Relaxed structures: R-3m RbPrSe2(0001) on F-43m InP(111)B

4 cells of RbPrSe2(0001) on 4 of InP(111)B, with [2-1-10] along [10-1]; the film is strained by −4.9% and −4.9% in the plane and +4.0% along its normal. The learned potential PET-MAD placed the film on the substrate, for up to three pairs of terminations. DFT then relaxed up to 6 Å on each side of the interface, with the rest of the substrate held and the rest of the film rigid, and the same atoms of each slab alone.

The interface (28 In, 28 P, 12 Pr, 12 Rb and 24 Se atoms), relaxed in r2SCAN+rVV10:
104
Lattice="8.3241 0 0 -4.162 7.2089 0 0 0 60.48" pbc="T T F"
In 4.173 2.575 6.708
In -2.222 5.916 6.707
In 2.248 5.921 6.706
P 0.015 0.289 6.823
P -1.818 3.456 6.822
P 1.844 3.461 6.819
P 0.013 7.205 6.891
In 0.009 0.018 9.411
In -2.058 3.595 9.411
In 2.071 3.595 9.408
In 0.01 7.208 9.501
P 2.083 1.206 10.299
P 6.259 1.204 10.3
P 0.007 4.796 10.299
P 4.169 4.805 10.28
In 2.081 1.202 12.839
In 6.243 1.202 12.839
In 0 4.806 12.839
In 4.162 4.806 12.839
P 0 2.403 13.689
P 4.162 2.403 13.689
P -2.081 6.007 13.689
P 2.081 6.007 13.689
In 0 2.403 16.238
In 4.162 2.403 16.238
In -2.081 6.007 16.238
In 2.081 6.007 16.238
P 0 0 17.087
P 4.162 0 17.087
P -2.081 3.604 17.087
P 2.081 3.604 17.087
In 0 0 19.636
In 4.162 0 19.636
In -2.081 3.604 19.636
In 2.081 3.604 19.636
P 2.081 1.202 20.486
P 6.243 1.202 20.486
P 0 4.806 20.486
P 4.162 4.806 20.486
In 2.081 1.202 23.034
In 6.243 1.202 23.034
In 0 4.806 23.034
In 4.162 4.806 23.034
P 4.161 2.41 23.814
P -2.086 6.005 23.839
P 2.085 6.005 23.83
P 0.002 2.398 24.052
In 4.131 2.349 26.331
In -2.038 6.081 26.369
In 2.013 6.058 26.36
In 0.027 2.332 26.713
P 4.145 0.043 27.332
P 2.2 3.687 27.39
P 6.087 3.701 27.36
P 4.156 6.995 27.456
In 4.118 4.568 29.175
Rb 6.244 1.287 29.555
Rb -0.088 4.964 29.566
Se 3.991 2.877 31.43
Se -2.31 6.29 31.612
Se 1.998 6.221 31.717
Se -0.12 2.652 31.793
Pr 3.991 0.292 33.23
Pr -0.141 0.273 33.438
Pr -2.223 3.915 33.36
Pr 1.924 3.888 33.436
Se 6.026 1.489 35.049
Se -0.158 5.175 35.045
Se 1.995 1.465 35.084
Se 4.026 5.068 35.145
Rb -0.15 2.697 37.472
Rb 4.012 2.697 37.472
Rb -2.231 6.302 37.472
Rb 1.931 6.302 37.472
Se -0.15 0.293 39.869
Se 4.012 0.293 39.869
Se -2.232 3.897 39.869
Se 1.931 3.897 39.869
Pr 1.931 1.496 41.594
Pr 6.093 1.496 41.594
Pr -0.15 5.1 41.594
Pr 4.012 5.1 41.594
Se -0.15 2.699 43.32
Se 4.012 2.699 43.32
Se -2.231 6.303 43.32
Se 1.931 6.303 43.32
Rb -0.15 0.295 45.715
Rb 4.012 0.295 45.715
Rb -2.231 3.899 45.715
Rb 1.931 3.899 45.715
Se 1.931 1.494 48.111
Se 6.093 1.494 48.111
Se -0.15 5.099 48.111
Se 4.012 5.099 48.111
Pr -0.139 2.689 49.853
Pr 4 2.701 49.852
Pr -2.243 6.306 49.852
Pr 1.942 6.293 49.853
Se -0.134 0.288 51.583
Se 3.996 0.303 51.592
Se -2.247 3.908 51.592
Se 1.947 3.892 51.583
Rb 6.108 1.49 53.688
Rb -0.135 5.094 53.688

The strained slab of R-3m RbPrSe2(0001) alone (12 Pr, 12 Rb and 24 Se atoms), relaxed in r2SCAN+rVV10:
48
Lattice="8.3241 0 0 -4.162 7.2089 0 0 0 38.4" pbc="T T F"
Rb 6.09 1.512 7.188
Rb -0.153 5.117 7.188
Se -0.124 2.697 9.231
Se 4.002 2.718 9.236
Se -2.241 6.322 9.236
Se 1.957 6.301 9.231
Pr -0.127 0.296 10.959
Pr 4.008 0.312 10.953
Pr -2.235 3.916 10.953
Pr 1.954 3.9 10.959
Se 1.936 1.507 12.676
Se 6.109 1.501 12.669
Se -0.134 5.106 12.669
Se 4.017 5.112 12.676
Rb -0.14 2.704 15.067
Rb 4.022 2.704 15.067
Rb -2.221 6.309 15.067
Rb 1.941 6.309 15.067
Se -0.141 0.3 17.463
Se 4.021 0.3 17.463
Se -2.222 3.904 17.463
Se 1.94 3.904 17.463
Pr 1.941 1.502 19.188
Pr 6.103 1.502 19.188
Pr -0.14 5.107 19.188
Pr 4.022 5.107 19.188
Se -0.14 2.706 20.915
Se 4.022 2.706 20.915
Se -2.221 6.31 20.915
Se 1.941 6.31 20.915
Rb -0.14 0.302 23.309
Rb 4.022 0.302 23.309
Rb -2.221 3.906 23.309
Rb 1.941 3.906 23.309
Se 1.94 1.501 25.705
Se 6.102 1.501 25.705
Se -0.14 5.106 25.705
Se 4.021 5.106 25.705
Pr -0.129 2.696 27.447
Pr 4.01 2.708 27.446
Pr -2.233 6.313 27.446
Pr 1.952 6.3 27.447
Se -0.124 0.295 29.177
Se 4.006 0.31 29.187
Se -2.237 3.915 29.187
Se 1.956 3.899 29.177
Rb 6.118 1.497 31.283
Rb -0.125 5.101 31.283

The interface (28 In, 28 P, 12 Pr, 12 Rb and 24 Se atoms), relaxed in r2SCAN+rVV10:
104
Lattice="8.3241 0 0 -4.162 7.2089 0 0 0 64" pbc="T T F"
P -2.079 6.01 6.917
In -2.077 3.839 8.486
In -3.952 7.098 8.492
In -0.203 7.091 8.493
P 6.247 1.202 9.075
In 2.088 3.614 9.376
P 2.087 1.191 9.666
P -0.014 4.817 9.666
P 4.189 4.822 9.667
In 6.242 1.203 11.855
In 2.081 1.203 12.192
In 0.002 4.806 12.191
In 4.161 4.806 12.193
P 0 2.403 12.952
P 4.162 2.403 12.952
P -2.081 6.007 12.952
P 2.081 6.007 12.952
In 0 2.403 15.5
In 4.162 2.403 15.5
In -2.081 6.007 15.5
In 2.081 6.007 15.5
P 0 0 16.35
P 4.162 0 16.35
P -2.081 3.604 16.35
P 2.081 3.604 16.35
In 0 0 18.899
In 4.162 0 18.899
In -2.081 3.604 18.899
In 2.081 3.604 18.899
P 2.081 1.202 19.748
P 6.243 1.202 19.748
P 0 4.806 19.748
P 4.162 4.806 19.748
In 2.081 1.202 22.297
In 6.243 1.202 22.297
In 0 4.806 22.297
In 4.162 4.806 22.297
P 0 2.403 23.146
P 4.162 2.403 23.146
P -2.081 6.007 23.146
P 2.081 6.007 23.146
In 0 2.378 25.701
In 4.159 2.404 25.695
In -2.102 6.018 25.702
In 2.101 6.017 25.701
P -2.062 3.611 26.542
P 0.003 7.188 26.542
P 2.062 3.613 26.56
P -4.162 7.208 26.558
In 5.912 3.387 29.049
In 8.312 0.004 29.116
In 4.183 0.391 29.05
In 2.432 3.399 29.071
P 2.045 1.165 30.153
P 6.295 1.17 30.194
P 4.173 4.85 30.153
Rb 4.14 2.411 32.801
Rb -2.139 6.035 32.818
Se 4.137 0.004 35.113
Se 8.293 0.011 35.113
Se 2.053 3.615 35.113
Se 6.222 3.615 35.113
Pr 2.047 1.215 36.8
Pr 6.224 1.206 36.784
Pr -0.017 4.81 36.789
Pr 4.128 4.819 36.8
Se -0.035 2.415 38.55
Se 4.139 2.41 38.553
Se -2.104 6.015 38.554
Se 2.048 6.022 38.55
Rb 4.137 0.008 40.928
Rb 8.299 0.008 40.928
Rb 2.056 3.612 40.928
Rb 6.218 3.612 40.928
Se 2.055 1.208 43.324
Se 6.217 1.208 43.324
Se -0.025 4.812 43.324
Se 4.136 4.812 43.324
Pr -0.025 2.41 45.049
Pr 4.137 2.41 45.049
Pr -2.106 6.015 45.049
Pr 2.056 6.015 45.049
Se 4.137 0.009 46.776
Se 8.299 0.009 46.776
Se 2.056 3.613 46.776
Se 6.218 3.613 46.776
Rb 2.056 1.209 49.17
Rb 6.218 1.209 49.17
Rb -0.025 4.814 49.17
Rb 4.137 4.814 49.17
Se -0.026 2.409 51.566
Se 4.136 2.409 51.566
Se -2.107 6.013 51.566
Se 2.056 6.013 51.566
Pr 8.287 0.011 53.307
Pr 2.044 3.616 53.307
Pr 6.229 3.603 53.308
Pr -0.014 7.208 53.308
Se 2.04 1.218 55.048
Se 6.234 1.202 55.038
Se -0.01 4.807 55.038
Se 4.121 4.822 55.048
Rb 4.152 2.404 57.144
Rb -2.091 6.009 57.144
